Relaxed structures: Im-3m Li(100) on Fm-3m YSb(100)

8 cells of Li(100) on 5 of YSb(100), with [011] along [01-3]; the film is strained by −0.4% and −0.4% in the plane and +0.7% along its normal. The learned potential PET-MAD placed the film on the substrate, for up to three pairs of terminations. DFT then relaxed up to 6 Å on each side of the interface, with the rest of the substrate held and the rest of the film rigid, and the same atoms of each slab alone.

The interface (Li56Sb20Y20), relaxed in r2SCAN+rVV10:
96
Lattice="4.3787 8.7574 0 -8.7574 4.3787 0 0 0 35.84" pbc="T T F"
Sb -0.003 0.008 7
Sb -4.381 4.386 7
Sb -0.003 4.386 7
Sb -4.381 8.765 7
Sb -0.003 8.765 7
Y -2.193 2.198 7.248
Y -6.572 6.577 7.248
Y -2.193 6.577 7.248
Y 2.186 6.577 7.248
Y -2.193 10.955 7.248
Y 0.001 0.006 10.158
Sb -2.191 2.196 10.238
Y -4.378 4.385 10.158
Y 0.001 4.385 10.158
Sb -6.569 6.575 10.238
Sb -2.191 6.575 10.238
Sb 2.188 6.575 10.238
Y -4.378 8.764 10.158
Y 0.001 8.764 10.158
Sb -2.191 10.953 10.238
Sb 0 0.006 13.236
Sb -4.379 4.381 13.205
Sb -4.378 8.763 13.195
Y -2.184 2.194 13.316
Sb -0.003 4.383 13.273
Y -6.579 6.574 13.305
Y -2.184 6.575 13.289
Y 2.189 6.569 13.296
Sb 0.009 8.764 13.259
Y -2.181 10.95 13.302
Y -4.344 4.362 16.12
Y -4.372 8.768 16.106
Y 0.043 8.709 16.225
Y 4.343 8.753 16.181
Y -0.027 4.439 16.255
Sb -2.239 6.603 16.507
Sb 2.246 6.529 16.552
Sb -6.566 6.57 16.622
Sb -2.185 10.972 16.635
Sb -2.177 2.193 16.726
Li -6.591 4.44 18.511
Li -4.387 6.42 18.517
Li -2.305 8.987 18.552
Li -0.091 10.908 18.573
Li 0.204 2.258 18.712
Li -6.358 8.637 18.658
Li 1.238 6.902 18.998
Li -4.41 10.974 18.971
Li -2.354 3.82 19.143
Li -1.499 6.432 19.066
Li 2.393 9.432 19.242
Li 0.272 4.828 20.591
Li -0.414 8.726 20.588
Li -3.777 7.963 20.663
Li -5.906 3.137 20.769
Li -6.552 6.374 20.916
Li -3.937 5.063 21.309
Li -4.211 12.94 21.381
Li -0.685 2.784 21.839
Li -5.908 9.168 21.779
Li -3.448 2.037 21.875
Li 1.81 7.532 21.91
Li -1.489 6.487 22.044
Li -2.627 9.842 22.169
Li -1.474 0.981 23.81
Li -5.853 3.17 23.81
Li -2.568 4.265 23.81
Li 0.716 5.36 23.81
Li -6.947 6.454 23.81
Li -3.663 7.549 23.81
Li -0.379 8.644 23.81
Li -4.758 10.833 23.81
Li -3.665 2.079 25.505
Li -0.381 3.174 25.505
Li -8.044 4.269 25.505
Li -4.76 5.363 25.505
Li -1.476 6.458 25.505
Li 1.808 7.553 25.505
Li -5.854 8.648 25.505
Li -2.57 9.742 25.505
Li -1.476 0.991 27.196
Li -5.854 3.181 27.196
Li -2.57 4.275 27.196
Li 0.714 5.37 27.196
Li -6.949 6.465 27.196
Li -3.665 7.559 27.196
Li -0.381 8.654 27.196
Li -4.76 10.843 27.196
Li -3.668 2.088 29.056
Li -0.384 3.183 29.056
Li -8.047 4.278 29.056
Li -4.763 5.372 29.056
Li -1.479 6.467 29.056
Li 1.806 7.562 29.056
Li -5.857 8.656 29.056
Li -2.573 9.751 29.056

The strained slab of Im-3m Li(100) alone (Li56), relaxed in r2SCAN+rVV10:
56
Lattice="4.3787 8.7574 0 -8.7574 4.3787 0 0 0 24" pbc="T T F"
Li -3.628 2.072 6.568
Li -0.344 3.166 6.568
Li -8.006 4.261 6.568
Li -4.722 5.356 6.568
Li -1.438 6.45 6.568
Li 1.846 7.545 6.568
Li -5.817 8.64 6.568
Li -2.533 9.734 6.568
Li -1.438 0.975 8.442
Li -5.816 3.165 8.442
Li -2.532 4.259 8.442
Li 0.752 5.354 8.442
Li -6.911 6.449 8.442
Li -3.627 7.543 8.442
Li -0.343 8.638 8.442
Li -4.722 10.827 8.442
Li -3.626 2.067 10.209
Li -0.342 3.162 10.209
Li -8.005 4.257 10.209
Li -4.721 5.351 10.209
Li -1.437 6.446 10.209
Li 1.847 7.541 10.209
Li -5.816 8.636 10.209
Li -2.531 9.73 10.209
Li -1.436 0.971 12.001
Li -5.815 3.16 12.001
Li -2.531 4.255 12.001
Li 0.753 5.35 12.001
Li -6.91 6.444 12.001
Li -3.626 7.539 12.001
Li -0.342 8.634 12.001
Li -4.72 10.823 12.001
Li -3.627 2.069 13.696
Li -0.343 3.164 13.696
Li -8.006 4.259 13.696
Li -4.722 5.353 13.696
Li -1.438 6.448 13.696
Li 1.846 7.543 13.696
Li -5.817 8.637 13.696
Li -2.533 9.732 13.696
Li -1.438 0.981 15.387
Li -5.817 3.171 15.387
Li -2.533 4.265 15.387
Li 0.751 5.36 15.387
Li -6.912 6.455 15.387
Li -3.627 7.549 15.387
Li -0.344 8.644 15.387
Li -4.722 10.833 15.387
Li -3.63 2.078 17.247
Li -0.346 3.173 17.247
Li -8.009 4.268 17.247
Li -4.725 5.362 17.247
Li -1.441 6.457 17.247
Li 1.843 7.552 17.247
Li -5.82 8.646 17.247
Li -2.536 9.741 17.247
